Relaxed point defects in Ba6Ga2O9 (I4/m)

Each is one defect in a periodic cell, named by the atoms that it adds and removes. Nearby atoms may have rearranged, and its site needn't be the most stable one. Unless it was free, the lattice is the bulk crystal's, which may come from another functional.

Ba in place of one O atom (Ba25Ga8O35, charge -2), loosely relaxed in r2SCAN:
68
Lattice="-7.2532 -7.2532 0 7.2532 -7.2532 0 0 0 11.6417" pbc="T T T"
Ba -1.404 -12.061 0.189
Ba 4.762 -8.687 0.238
Ba -4.702 -5.744 0.275
Ba 1.48 -2.609 0.356
O 2.519 -8.347 1.74
O 1.144 -11.612 1.843
O -1.124 -9.809 1.758
O -2.527 -6.135 1.772
O 1.092 -4.772 1.774
O -4.347 -8.407 1.864
O 4.392 -6.116 1.865
O -1.156 -2.918 1.859
Ba -0.006 -7.253 2.785
Ga -0.028 -10.705 2.947
Ga 3.426 -7.273 2.943
Ba 3.617 -10.851 2.994
Ba -3.566 -10.849 2.994
Ga -3.453 -7.215 2.964
Ba 7.193 -7.238 3.013
Ga 0.015 -3.834 2.967
O -1 -11.875 4.023
O 4.593 -8.259 4.013
O -4.643 -6.247 4.017
O 0.971 -2.622 4.004
O 0.837 -9.63 4.195
O -2.374 -8.067 4.212
O 2.348 -6.426 4.208
O -0.821 -4.91 4.229
Ba 4.646 -5.912 5.617
Ba 1.306 -11.969 5.664
Ba -4.784 -8.535 5.675
Ba -1.308 -2.536 5.663
O 3.614 -10.888 5.815
O -3.649 -10.845 5.786
Ba -1.306 -9.668 5.934
Ba 2.423 -8.556 5.945
Ba -2.452 -5.954 5.952
Ba 1.297 -4.792 5.958
O -1.03 -11.924 7.434
O 4.706 -8.25 7.431
Ba 7.045 -7.107 7.467
O -4.835 -6.37 7.483
O 0.882 -2.407 7.479
O 0.914 -9.822 7.694
O -2.526 -8.123 7.663
O 2.575 -6.332 7.682
O -0.895 -4.692 7.68
Ba 3.643 -10.86 8.695
Ba -3.622 -10.819 8.71
Ga -0.072 -11.01 8.759
Ba 0.009 -7.269 8.84
Ga 3.764 -7.316 8.753
Ga -3.755 -7.218 8.753
Ga 0.053 -3.482 8.76
O -1.191 -10.06 9.895
O 2.805 -8.437 9.884
O 4.846 -6.371 9.943
O -2.867 -6.033 9.878
O 1.212 -4.409 9.885
O 0.915 -12.054 9.961
O -4.585 -8.382 9.97
O -1.009 -2.548 9.983
Ba -6.995 -7.449 10.38
O 0.01 -7.241 11.396
Ba 2.392 -6.113 11.547
Ba 1.138 -9.62 11.55
Ba -2.361 -8.404 11.585
Ba -1.158 -4.888 11.551

Ba in place of one O atom (Ba25Ga8O35, charge +3, atomic moments summing to 0.3 μB), loosely relaxed in r2SCAN:
68
Lattice="-7.2532 -7.2532 0 7.2532 -7.2532 0 0 0 11.6417" pbc="T T T"
Ba 5.008 -8.415 0.059
Ba 1.251 -2.34 0.09
Ba 1.377 -9.543 0.172
O 0.057 -0.062 0.272
Ba -1.069 -12.179 0.602
O -4.385 -8.42 1.734
O 2.799 -8.419 1.737
O -2.735 -6.033 1.665
O 4.247 -5.965 1.703
O 1.134 -4.606 1.672
O -1.196 -2.846 1.697
O 1.398 -11.632 1.778
O -0.834 -9.785 1.814
Ba 0.039 -7.222 2.828
Ba -7.123 -7.357 2.873
Ga -3.56 -7.183 2.861
Ga 3.609 -7.218 2.897
Ga -0.022 -3.707 2.85
Ga 0.233 -10.799 2.986
Ba 3.489 -3.609 2.961
Ba -3.526 -3.667 3.052
O -0.733 -12.061 3.963
O 4.863 -8.037 4
O 0.914 -2.522 3.958
O -2.396 -8.001 4.056
O -4.749 -6.356 4.058
O 2.435 -6.416 4.096
O -0.874 -4.817 4.072
O 1.014 -9.747 4.277
O -3.671 -10.816 5.597
Ba -1.348 -9.652 5.574
Ba -4.797 -8.518 5.639
Ba 4.857 -5.87 5.698
Ba 1.302 -4.824 5.731
Ba -1.253 -2.415 5.687
Ba 1.374 -12.127 5.814
Ba 2.591 -8.454 5.763
Ba -2.363 -5.992 5.844
O -3.629 -3.63 5.918
O 4.979 -8.07 7.416
O -1.049 -11.72 7.504
O -4.647 -6.493 7.479
O -0.918 -4.522 7.542
O 0.935 -2.353 7.462
O 2.675 -6.194 7.616
O -2.156 -8.227 7.875
Ba 3.332 -3.386 8.423
Ga 3.782 -7.32 8.594
Ba -3.269 -3.633 8.557
Ba 0.145 -6.526 8.739
Ga 0.027 -3.398 8.691
Ba 0.06 -9.684 8.783
Ga -3.507 -7.245 8.752
Ba -6.957 -7.463 8.889
Ga -1.301 -12.157 9.277
O 2.743 -8.558 9.566
O 4.857 -6.301 9.82
O 1.188 -4.346 9.814
O 0.479 -12.061 9.908
O -4.525 -8.325 9.906
O -2.778 -5.935 9.862
O -1.094 -2.604 9.91
O -1.967 -10.67 10.207
O 0.076 -7.368 11.274
Ba 2.384 -6.028 11.513
Ba -2.297 -8.464 11.636
Ba -4.922 -6.048 11.62
Ba -1.157 -4.929 11.64

Ba in place of one O atom (Ba25Ga8O35, charge +1, atomic moments summing to 0.3 μB), loosely relaxed in r2SCAN:
68
Lattice="-7.2532 -7.2532 0 7.2532 -7.2532 0 0 0 11.6417" pbc="T T T"
Ba 1.153 -2.293 0.007
Ba 1.124 -9.566 0.144
Ba -2.395 -8.485 0.138
Ba 2.334 -5.973 0.119
O -0.034 -7.219 0.208
Ba -1.185 -4.884 0.173
O 1.183 -11.788 1.719
O 2.825 -8.484 1.74
O 4.551 -6.089 1.717
O -2.897 -5.996 1.709
O -1.245 -2.682 1.731
O -1.215 -10.127 1.823
O -4.583 -8.4 1.795
O 1.116 -4.367 1.817
Ba 7.232 -7.241 2.737
Ga 3.693 -7.267 2.838
Ba -0.038 -7.214 2.809
Ga 0.003 -10.999 2.927
Ba 3.593 -10.898 2.9
Ga -3.705 -7.188 2.886
Ga -0.084 -3.49 2.948
Ba 3.579 -3.641 2.965
O 2.442 -6.38 3.937
O -2.433 -8.015 3.998
O -0.766 -12.196 4.128
O 0.84 -9.777 4.079
O 4.763 -8.117 4.122
O -4.786 -6.331 4.148
O -0.921 -4.733 4.075
O 0.693 -2.307 4.148
Ba 2.461 -8.472 5.461
O 3.596 -3.618 5.639
Ba -1.362 -9.718 5.675
Ba -2.457 -5.989 5.665
Ba 1.287 -4.795 5.713
Ba -4.833 -8.538 5.768
Ba 4.782 -5.938 5.778
Ba 1.277 -12.138 5.917
Ba -1.354 -2.372 5.928
O 3.565 -10.846 6.127
O -2.437 -8.128 7.418
O 2.257 -6.611 7.4
O -0.975 -12.082 7.522
O 0.879 -2.396 7.491
O -0.59 -4.902 7.577
O 4.723 -7.996 7.712
O -4.747 -6.451 7.7
Ba 2.423 -9.732 8.458
Ba -3.635 -10.836 8.61
Ga -0.326 -10.691 8.649
Ga -3.602 -7.526 8.723
Ga 3.536 -6.947 8.722
Ba -2.744 -4.529 8.654
Ga 0.246 -3.6 8.726
Ba -0.038 -14.423 8.823
Ba -0.06 -7.17 8.979
O 1.011 -11.548 9.79
O -4.49 -8.595 9.911
O 4.387 -5.832 9.879
O 1.359 -4.469 9.899
O -1.041 -2.867 9.852
O -1.518 -10.094 9.985
O 2.516 -7.926 10.019
O -2.547 -6.532 9.97
Ba 4.873 -8.482 11.487
O 7.237 -7.239 11.488
Ba -4.943 -5.969 11.48
Ba -1.192 -12.159 11.604

Ga in place of one O atom (Ba24Ga9O35, charge +1), relaxed in r2SCAN:
68
Lattice="-7.2532 -7.2532 0 7.2532 -7.2532 0 0 0 11.6417" pbc="T T T"
Ba 1.143 -9.587 0.104
Ba -2.374 -8.451 0.057
O -0.008 -7.245 0.058
Ba -1.175 -4.916 0.146
Ba -1.206 -12.243 0.159
O -4.512 -8.405 1.724
O 2.824 -8.448 1.731
O 4.383 -5.985 1.707
O 1.242 -4.404 1.675
O 1.231 -11.714 1.769
O -1.143 -10.035 1.803
O -2.871 -6.006 1.759
O -1.173 -2.778 1.773
Ba -7.173 -7.283 2.817
Ba 0.015 -7.298 2.825
Ga -3.667 -7.246 2.911
Ga 3.657 -7.208 2.866
Ga 0.069 -3.618 2.898
Ga 0.035 -10.899 2.967
Ba -3.649 -10.824 2.999
Ba -3.604 -3.656 2.956
O -2.443 -8.109 4.041
O 4.895 -7.997 4.029
O 2.458 -6.364 4.028
O -0.708 -4.886 4.031
O -0.732 -12.137 4.121
O -4.831 -6.449 4.137
O 0.9 -2.441 4.085
O 0.819 -9.675 4.153
Ba 2.647 -8.537 5.542
O -3.504 -3.682 5.632
Ba -2.38 -5.982 5.675
Ba -1.23 -2.405 5.744
O -3.609 -10.861 5.787
Ba 4.881 -5.895 5.79
Ba 1.337 -4.84 5.791
Ba 1.38 -12.053 5.879
Ba -1.3 -9.665 5.864
Ba -4.795 -8.537 5.854
O 4.92 -8.036 7.482
O 2.303 -6.623 7.506
O -0.85 -4.697 7.512
O -0.899 -11.837 7.578
O -2.352 -8.01 7.551
O -4.76 -6.375 7.609
O 0.829 -2.338 7.572
Ga 1.535 -9.518 8.333
Ba -3.226 -3.923 8.541
Ga 3.613 -7.365 8.618
Ba 3.488 -3.717 8.628
Ga -3.599 -7.296 8.738
Ga 0.027 -3.53 8.721
Ba -0.026 -14.373 8.832
Ba -0.172 -6.871 8.927
Ga -0.411 -10.703 9.003
O 2.662 -8.669 9.701
O 1.169 -4.494 9.837
O 1.048 -11.609 9.916
O -4.473 -8.436 9.894
O 4.387 -6.269 9.894
O -2.703 -6.125 9.936
O -1.19 -2.84 9.951
O -1.825 -10.421 10.177
Ba 4.922 -8.476 11.602
Ba -4.948 -6.029 11.587
Ba 2.321 -6.049 11.636
Ba 1.21 -2.32 11.598
O 0.002 -0.037 11.605

Ga in place of one O atom (Ba24Ga9O35, charge +3), loosely relaxed in r2SCAN:
68
Lattice="-7.2532 -7.2532 0 7.2532 -7.2532 0 0 0 11.6417" pbc="T T T"
Ba -1.221 -12.199 0.031
Ba 4.927 -8.479 0.042
O 7.211 -7.273 0.01
O -0.037 -7.241 0.002
Ba -4.952 -6.093 0.047
Ba 1.154 -9.593 0.121
Ba -2.358 -8.467 0.05
Ba -1.22 -4.902 0.148
O 4.376 -5.964 1.617
O -1.161 -10.059 1.711
O -4.509 -8.473 1.722
O 1.172 -4.465 1.671
O 1.261 -11.669 1.76
O 2.767 -8.405 1.76
O -2.81 -6.088 1.778
O -1.208 -2.812 1.804
Ba -0.041 -7.251 2.785
Ga 3.651 -7.145 2.824
Ba 0.051 -0.07 2.805
Ga -0.005 -10.895 2.907
Ga -3.655 -7.317 2.908
Ga 0.037 -3.666 2.923
Ba -3.6 -3.697 2.957
Ba 3.553 -3.626 2.997
O -0.781 -12.143 4.035
O 4.847 -8.004 3.993
O 0.745 -9.681 4.127
O -2.457 -8.157 4.065
O -4.834 -6.477 4.084
O 2.518 -6.28 4.054
O -0.745 -4.899 4.095
O 0.893 -2.521 4.113
Ba 2.589 -8.546 5.374
Ba 1.347 -12.112 5.732
Ba -2.458 -5.976 5.694
Ba 4.918 -5.883 5.718
O 3.618 -10.876 5.761
Ba -1.347 -9.663 5.825
Ba -4.831 -8.57 5.824
Ba -1.283 -2.419 5.755
Ba 1.294 -4.865 5.867
O 3.608 -3.664 5.935
O 4.956 -7.923 7.438
O -0.707 -11.869 7.471
O -0.954 -4.696 7.543
O 0.767 -2.335 7.545
O -2.438 -8.039 7.558
O -4.836 -6.396 7.572
O 2.055 -7.211 7.667
Ga 1.605 -8.935 8.36
Ga 3.751 -7.318 8.649
Ba -3.391 -3.949 8.59
Ba -3.613 -10.76 8.658
Ga -3.697 -7.292 8.727
Ga -0.026 -3.524 8.715
Ba -7.187 -7.237 8.817
Ga -0.026 -10.938 8.867
Ba -0.474 -6.818 8.986
O 2.893 -8.74 9.69
O 1.189 -4.492 9.74
O 4.34 -6.052 9.804
O 1.217 -11.724 9.947
O -1.236 -10.063 9.923
O -4.489 -8.483 9.894
O -2.822 -6.11 9.932
O -1.233 -2.829 9.951
Ba 2.263 -6.038 11.582
Ba 1.17 -2.346 11.615

Ga in place of one O atom (Ba24Ga9O35, charge +5), relaxed in r2SCAN:
68
Lattice="-7.2532 -7.2532 0 7.2532 -7.2532 0 0 0 11.6417" pbc="T T T"
Ba -4.977 -6.061 0.019
O 1.029 -4.583 1.496
O -1.244 -9.893 1.621
O 2.754 -8.475 1.616
O -4.295 -8.64 1.698
O 4.379 -6.069 1.679
O -2.971 -5.938 1.73
O 0.959 -11.778 1.77
O -0.096 -1.904 1.976
Ba -0.024 -7.237 2.73
Ga -5.745 -8.696 2.845
Ga 0.171 -3.726 2.836
Ga -0.103 -10.671 2.86
Ga -3.51 -7.256 2.856
Ga 3.433 -7.253 2.85
Ba 6.611 -6.611 2.872
Ba 3.405 -10.743 3.014
Ba -3.462 -11.041 3.063
O -5.297 -7.094 3.703
O -0.99 -4.571 3.914
O 0.849 -9.593 4.012
O 4.671 -8.065 3.991
O 2.281 -6.379 4.003
O 1.372 -2.827 4.045
O -1.081 -11.732 4.103
O -2.417 -7.933 4.128
O 3.547 -10.877 5.641
Ba 1.24 -12.048 5.73
Ba -1.327 -2.412 5.659
Ba 2.396 -8.541 5.832
Ba -2.407 -5.849 5.843
Ba -1.302 -9.618 5.907
Ba 4.738 -5.974 5.912
Ba 1.308 -4.832 5.899
Ba -4.703 -8.562 6.027
O 3.647 -3.649 6.006
O -4.79 -6.25 7.44
O -0.81 -12.144 7.462
O 4.814 -8.226 7.475
O 0.757 -2.391 7.453
O 0.891 -9.802 7.585
O 2.562 -6.407 7.648
O -0.933 -4.736 7.562
O -2.452 -7.953 7.654
Ba 3.559 -10.861 8.538
Ba 7.242 -7.256 8.626
Ba 3.639 -3.769 8.59
Ga -0.026 -10.983 8.691
Ga 3.733 -7.389 8.73
Ba 0.027 -7.192 8.738
Ga -3.702 -7.066 8.723
Ga -0.046 -3.549 8.671
O -1.302 -10.148 9.807
O 1.175 -4.501 9.757
O 2.895 -8.554 9.935
O -4.7 -8.17 9.864
O 0.981 -11.897 9.982
O 4.728 -6.351 9.956
O -2.968 -5.88 9.971
O -1 -2.632 10.02
Ba -2.345 -8.423 11.407
O -0.065 -7.232 11.43
Ba 1.326 -2.509 11.356
Ba -1.262 -12.022 11.534
Ba 1.146 -9.583 11.534
Ba 2.303 -6.121 11.483
Ba 4.883 -8.446 11.628
Ba -1.249 -4.946 11.563

Ga in place of one O atom (Ba24Ga9O35, charge -1), loosely relaxed in r2SCAN:
68
Lattice="-7.2532 -7.2532 0 7.2532 -7.2532 0 0 0 11.6417" pbc="T T T"
Ba 4.917 -8.488 0.036
O -0.023 -7.255 0.02
Ba -4.949 -6.105 0.048
Ba 1.204 -2.348 0.022
Ba -1.209 -4.917 0.11
Ba -1.192 -12.254 0.183
O -0.016 -0.112 0.202
O -4.412 -8.489 1.748
O 2.769 -8.424 1.721
O 4.303 -5.951 1.67
O 1.202 -4.489 1.659
O 1.288 -11.655 1.754
O -1.108 -9.983 1.758
O -2.786 -6.069 1.78
O -1.192 -2.862 1.797
Ba 0.021 -7.316 2.826
Ga 3.634 -7.182 2.842
Ga 0.059 -10.857 2.922
Ba -7.164 -7.297 2.863
Ga -3.589 -7.301 2.927
Ga 0.068 -3.693 2.907
Ba -3.611 -10.862 3.037
Ba -3.607 -3.699 2.964
O -0.75 -12.117 4.02
O 4.927 -7.97 3.953
O 2.471 -6.314 4.015
O 0.848 -9.68 4.125
O -2.395 -8.134 4.094
O -4.776 -6.458 4.099
O -0.729 -4.909 4.069
O 0.919 -2.49 4.055
Ba 2.661 -8.516 5.485
O -3.509 -3.696 5.622
Ba -1.235 -2.431 5.713
O -3.589 -10.839 5.761
Ba -4.787 -8.553 5.846
Ba -2.374 -6.003 5.755
Ba 4.901 -5.894 5.795
Ba 1.349 -12.052 5.851
Ba 1.348 -4.874 5.851
Ba -1.222 -9.638 5.952
O 4.912 -8.148 7.474
O 2.792 -6.138 7.539
O -0.93 -4.61 7.533
O -0.86 -11.995 7.579
O -2.53 -8.078 7.609
O -4.849 -6.362 7.583
O 0.833 -2.335 7.552
Ga 1.258 -9.215 8
Ba -3.398 -3.744 8.528
Ga 3.695 -7.321 8.619
Ba 3.56 -3.694 8.593
Ga -0.013 -3.471 8.728
Ga -3.722 -7.25 8.761
Ba -0.038 -14.392 8.9
Ga -0.205 -10.879 8.984
Ba -0.303 -6.753 8.973
O 2.576 -8.572 9.547
O 1.143 -4.435 9.843
O -2.823 -6.054 9.923
O -4.575 -8.367 9.962
O 4.542 -6.402 10.004
O -1.2 -2.773 9.976
O 0.876 -11.977 10.112
O -1.704 -10.445 10.127
Ba 1.166 -9.601 11.597
Ba -2.347 -8.495 11.627
Ba 2.309 -6.069 11.559

Ga in place of one O atom (Ba24Ga9O35, charge -3), relaxed in r2SCAN:
68
Lattice="-7.2532 -7.2532 0 7.2532 -7.2532 0 0 0 11.6417" pbc="T T T"
Ba 1.152 -9.596 0.003
Ba -2.342 -8.402 0.002
Ga -7.25 -7.255 -0.001
O 0 -7.254 -0.001
Ba -4.76 -5.701 0.002
Ba 1.564 -2.498 0.009
O 1.316 -11.58 1.849
O -1.127 -9.949 1.764
O 2.699 -8.384 1.767
O -2.69 -6.132 1.765
O 4.325 -5.938 1.847
O 1.126 -4.566 1.767
O -1.312 -2.93 1.845
O -4.313 -8.58 1.858
Ba 0.003 -7.253 2.791
Ga 0.025 -10.816 2.929
Ga -3.556 -7.282 2.933
Ga 3.565 -7.229 2.93
Ga -0.023 -3.692 2.93
Ba -3.626 -3.626 3.021
Ba 3.629 -3.634 3.024
Ba -7.248 -7.25 3.076
O -0.848 -12.003 4.087
O 0.816 -9.633 4.143
O -2.37 -8.065 4.149
O 4.754 -8.098 4.087
O -4.744 -6.404 4.084
O 2.381 -6.438 4.143
O -0.816 -4.875 4.143
O 0.846 -2.504 4.088
Ba 1.295 -12.081 5.821
Ba -1.288 -9.695 5.821
Ba -4.826 -8.547 5.817
Ba 2.443 -8.545 5.816
Ba -2.438 -5.962 5.824
Ba 4.827 -5.96 5.824
Ba 1.291 -4.813 5.821
O -3.627 -3.628 5.819
O 3.628 -3.627 5.82
Ba -1.296 -2.428 5.821
O 0.818 -9.633 7.496
O -2.375 -8.066 7.498
O 2.374 -6.443 7.492
O -0.816 -4.873 7.498
O -0.845 -12.004 7.554
O 4.747 -8.104 7.556
O -4.752 -6.411 7.553
O 0.85 -2.504 7.554
Ba -3.623 -3.623 8.616
Ba 3.627 -3.626 8.615
Ba -0.003 -0.005 8.564
Ga 0.027 -10.816 8.71
Ga -3.563 -7.279 8.71
Ga 3.558 -7.228 8.708
Ga -0.023 -3.691 8.711
Ba 0 -7.255 8.847
O 1.316 -11.577 9.794
O -4.318 -8.575 9.791
O 4.317 -5.931 9.784
O -1.312 -2.927 9.795
O -1.123 -9.942 9.873
O 2.692 -8.377 9.877
O -2.697 -6.124 9.875
O 1.128 -4.561 9.875
Ba -1.56 -12.012 11.631
Ba 4.762 -8.801 11.639
Ba 2.344 -6.108 11.64
Ba -1.148 -4.912 11.64

Ga in place of one O atom (Ba24Ga9O35, charge +2, atomic moments summing to 0.5 μB), loosely relaxed in r2SCAN:
68
Lattice="-7.2532 -7.2532 0 7.2532 -7.2532 0 0 0 11.6417" pbc="T T T"
Ba 4.923 -8.48 0.022
O -0.038 -7.24 0.033
Ba -4.964 -6.069 0.012
O -0.038 -0.037 -0.001
Ba -1.225 -12.206 0.058
Ba 1.153 -9.588 0.075
Ba -2.378 -8.458 0.066
Ba -1.215 -4.905 0.144
O 4.358 -5.957 1.636
O 1.245 -11.673 1.749
O -1.168 -10.051 1.744
O -4.525 -8.446 1.726
O 1.207 -4.453 1.657
O 2.772 -8.405 1.755
O -2.832 -6.059 1.781
O -1.187 -2.819 1.802
Ba -7.185 -7.304 2.806
Ba -0.002 -7.279 2.8
Ga 3.654 -7.152 2.837
Ga 0.01 -10.887 2.918
Ga -3.669 -7.291 2.912
Ba -3.61 -3.684 2.928
Ga 0.069 -3.668 2.913
Ba 3.564 -3.607 2.999
O 4.89 -7.979 3.985
O -0.747 -12.136 4.063
O 0.766 -9.666 4.127
O -2.463 -8.148 4.053
O -4.846 -6.471 4.106
O 2.523 -6.294 4.068
O -0.677 -4.925 4.082
O 0.916 -2.512 4.102
Ba 2.641 -8.568 5.416
O -3.54 -3.675 5.61
Ba -2.412 -5.985 5.676
Ba 4.934 -5.877 5.736
Ba -1.245 -2.412 5.726
Ba 1.372 -12.06 5.788
Ba -1.325 -9.647 5.837
Ba -4.82 -8.555 5.838
Ba 1.316 -4.892 5.876
O 3.619 -3.654 5.897
O 4.916 -7.954 7.415
O -0.76 -11.817 7.494
O -0.925 -4.674 7.519
O -2.433 -8.036 7.564
O -4.825 -6.379 7.58
O 0.775 -2.311 7.552
O 1.997 -7.212 7.677
Ga 1.59 -9.082 8.29
Ga 3.684 -7.388 8.64
Ba -3.345 -3.911 8.556
Ba -3.64 -10.791 8.659
Ga -3.682 -7.278 8.734
Ga -0.011 -3.513 8.709
Ba 0.025 -14.412 8.819
Ga -0.126 -10.818 8.906
Ba -0.417 -6.824 8.986
O 2.885 -8.797 9.704
O 1.195 -4.482 9.748
O 4.332 -6.133 9.797
O -4.493 -8.461 9.897
O -2.82 -6.094 9.94
O 1.073 -11.746 9.973
O -1.466 -10.188 10.018
O -1.217 -2.835 9.955
Ba 2.279 -6.047 11.578
Ba 1.177 -2.341 11.603

Ga in place of one O atom (Ba24Ga9O35, charge +4, atomic moments summing to 0.3 μB), loosely relaxed in r2SCAN:
68
Lattice="-7.2532 -7.2532 0 7.2532 -7.2532 0 0 0 11.6417" pbc="T T T"
O 1.015 -4.579 1.493
O -1.234 -9.915 1.632
O 2.766 -8.459 1.624
O -4.328 -8.662 1.715
O 4.342 -6.026 1.673
O 1.045 -11.722 1.793
O -2.981 -5.958 1.761
O -0.146 -1.978 2.091
Ba -0.032 -7.245 2.724
Ba -0.625 -13.869 2.758
Ga 3.437 -7.23 2.849
Ga -0.08 -10.675 2.865
Ga -5.768 -8.725 2.879
Ga -3.545 -7.277 2.868
Ga 0.188 -3.762 2.872
Ba 3.416 -10.726 2.989
Ba -3.439 -11.037 3.061
O -5.32 -7.125 3.738
O 0.841 -9.573 4.02
O 4.68 -8.032 3.993
O 2.272 -6.371 4.001
O -0.944 -4.628 3.964
O -1.048 -11.757 4.095
O -2.44 -7.962 4.128
O 1.411 -2.864 4.075
O 3.556 -10.88 5.622
Ba 1.253 -12.069 5.731
Ba -1.332 -2.398 5.661
Ba 2.41 -8.537 5.817
Ba -2.417 -5.858 5.832
Ba -1.295 -9.623 5.899
Ba 4.769 -5.962 5.918
Ba 1.321 -4.839 5.92
O -3.588 -10.905 6.031
Ba -4.715 -8.584 6.06
O -0.768 -12.135 7.471
O 0.893 -9.766 7.535
O 4.805 -8.205 7.482
O -4.781 -6.269 7.454
O -0.926 -4.764 7.531
O 0.715 -2.383 7.469
O -2.427 -7.955 7.602
O 2.508 -6.433 7.611
Ba 3.576 -10.862 8.556
Ba 3.637 -3.742 8.624
Ba -0.013 -14.489 8.667
Ga 0.008 -10.938 8.673
Ga 3.687 -7.371 8.713
Ga -3.665 -7.098 8.71
Ga -0.077 -3.573 8.667
Ba 0.003 -7.21 8.76
O -1.26 -10.102 9.785
O -4.607 -8.268 9.824
O 1.158 -4.471 9.767
O 1.075 -11.792 9.948
O 2.874 -8.537 9.924
O 4.616 -6.25 9.902
O -2.916 -5.93 9.95
O -1.117 -2.724 9.986
Ba -2.347 -8.437 11.431
Ba 1.242 -2.423 11.358
Ba -1.267 -12.042 11.488
Ba 1.145 -9.565 11.549
O -0.075 -7.23 11.464
Ba 2.287 -6.098 11.477
Ba 4.911 -8.423 11.596
Ba -4.989 -6.025 11.635
Ba -1.263 -4.957 11.58

Ga in place of one O atom (Ba24Ga9O35, charge -2, atomic moments summing to 0.8 μB), loosely relaxed in r2SCAN:
68
Lattice="-7.2532 -7.2532 0 7.2532 -7.2532 0 0 0 11.6417" pbc="T T T"
Ba 1.156 -9.602 -0.001
Ba -2.326 -8.376 0.001
Ga -7.251 -7.254 0
O 0.002 -7.254 0.001
Ba 2.326 -6.129 -0.001
Ba -4.72 -5.741 0.005
Ba -1.155 -4.906 0
Ba 1.472 -2.479 0.002
O -1.177 -9.994 1.749
O 1.258 -11.62 1.812
O -4.32 -8.581 1.813
O 2.698 -8.377 1.763
O -2.69 -6.133 1.761
O 4.322 -5.925 1.809
O 1.179 -4.515 1.75
O -1.251 -2.883 1.808
Ba -0.001 -7.251 2.797
Ga 0.001 -10.834 2.924
Ga -3.565 -7.29 2.922
Ga 3.571 -7.215 2.922
Ga 0.001 -3.672 2.924
Ba -3.623 -3.63 3.012
Ba -3.625 -10.879 3.071
Ba -7.245 -7.25 3.122
O -0.86 -12.011 4.092
O 0.808 -9.635 4.113
O -2.383 -8.079 4.135
O 4.755 -8.102 4.067
O -4.749 -6.402 4.066
O 2.386 -6.429 4.134
O -0.805 -4.87 4.113
O 0.865 -2.495 4.09
Ba 1.294 -12.084 5.822
Ba -1.29 -9.696 5.821
Ba 2.435 -8.556 5.82
Ba -4.817 -8.531 5.82
Ba -2.437 -5.955 5.819
Ba 4.823 -5.977 5.82
Ba 1.29 -4.809 5.818
O -3.624 -3.626 5.821
O 3.627 -3.629 5.82
Ba -1.287 -2.426 5.817
O 0.808 -9.639 7.528
O -2.383 -8.078 7.507
O 2.385 -6.428 7.504
O -0.805 -4.873 7.527
O 0.863 -2.497 7.548
O -0.861 -12.011 7.55
O 4.75 -8.107 7.573
O -4.753 -6.407 7.573
Ba -0.002 -0.005 8.517
Ba -3.624 -10.878 8.569
Ba -3.628 -3.63 8.63
Ga 0.002 -10.836 8.718
Ga -3.569 -7.293 8.72
Ga 3.567 -7.218 8.717
Ga 0.002 -3.674 8.715
Ba -0.001 -7.256 8.846
O 1.253 -11.625 9.835
O -4.32 -8.584 9.832
O 4.322 -5.928 9.827
O -1.255 -2.888 9.828
O -1.176 -9.993 9.891
O 2.693 -8.375 9.878
O -2.696 -6.131 9.879
O 1.18 -4.514 9.891
Ba -1.469 -12.028 11.639
Ba 4.723 -8.771 11.636

Ga in place of one Ba atom (Ba23Ga9O36, charge +1), loosely relaxed in r2SCAN:
68
Lattice="-7.2532 -7.2532 0 7.2532 -7.2532 0 0 0 11.6417" pbc="T T T"
Ba 4.909 -8.486 0.172
Ba -5.044 -6.115 0.259
Ba 1.072 -2.216 0.317
O 7.01 -7.067 1.126
O -2.677 -6.163 1.649
O 1.436 -11.399 1.676
O -1.146 -9.999 1.664
O 2.675 -8.343 1.708
O 1.245 -4.526 1.687
O -4.253 -8.549 1.753
O 4.393 -5.94 1.837
O -1.267 -3.066 1.78
Ga 6.102 -6.542 2.633
Ga 0.086 -10.816 2.793
Ba -0.056 -7.345 2.786
Ga -3.481 -7.293 2.906
Ga 3.431 -7.201 2.909
Ga 0.019 -3.825 2.922
Ba -3.537 -3.838 3.011
Ba -3.68 -10.779 3.052
O -0.729 -12.325 3.698
O 5.104 -7.729 3.738
O -2.366 -8.158 4.135
O -4.493 -6.259 4.06
O -0.798 -5.009 4.115
O 0.985 -2.763 4.101
O 0.689 -9.764 4.194
O 2.37 -6.55 4.232
Ba -1.252 -2.368 5.624
Ba 1.309 -12.111 5.652
Ba -4.875 -8.497 5.654
Ba 4.749 -5.933 5.846
O -3.57 -3.573 5.767
O -3.633 -10.859 5.875
Ba 2.353 -8.629 5.941
Ba -2.425 -5.951 5.887
Ba 1.262 -4.839 5.914
Ba -1.351 -9.649 5.969
O -0.789 -12.134 7.401
O 4.845 -8.084 7.423
O -4.915 -6.401 7.47
O 0.805 -2.362 7.462
O 0.841 -9.735 7.666
O -2.553 -8.055 7.684
O 2.441 -6.479 7.67
O -0.867 -4.725 7.703
Ba -3.758 -10.691 8.632
Ba -3.528 -3.632 8.591
Ga -0.046 -11.011 8.699
Ba -7.247 -7.255 8.715
Ga 3.726 -7.333 8.739
Ba -0.064 -7.257 8.785
Ga -3.815 -7.164 8.771
Ga 0.03 -3.462 8.77
O -1.293 -10.113 9.791
O 2.983 -8.587 9.906
O 4.61 -6.193 9.927
O -2.996 -5.954 9.941
O 0.957 -11.954 9.972
O -4.712 -8.307 9.972
O 1.262 -4.242 9.952
O -1.105 -2.569 9.962
O 0.012 -7.233 11.411
Ba 1.195 -9.56 11.473
Ba -2.362 -8.406 11.528
Ba 2.315 -6.024 11.514
Ba -1.197 -4.921 11.519
Ba -1.236 -12.075 11.573
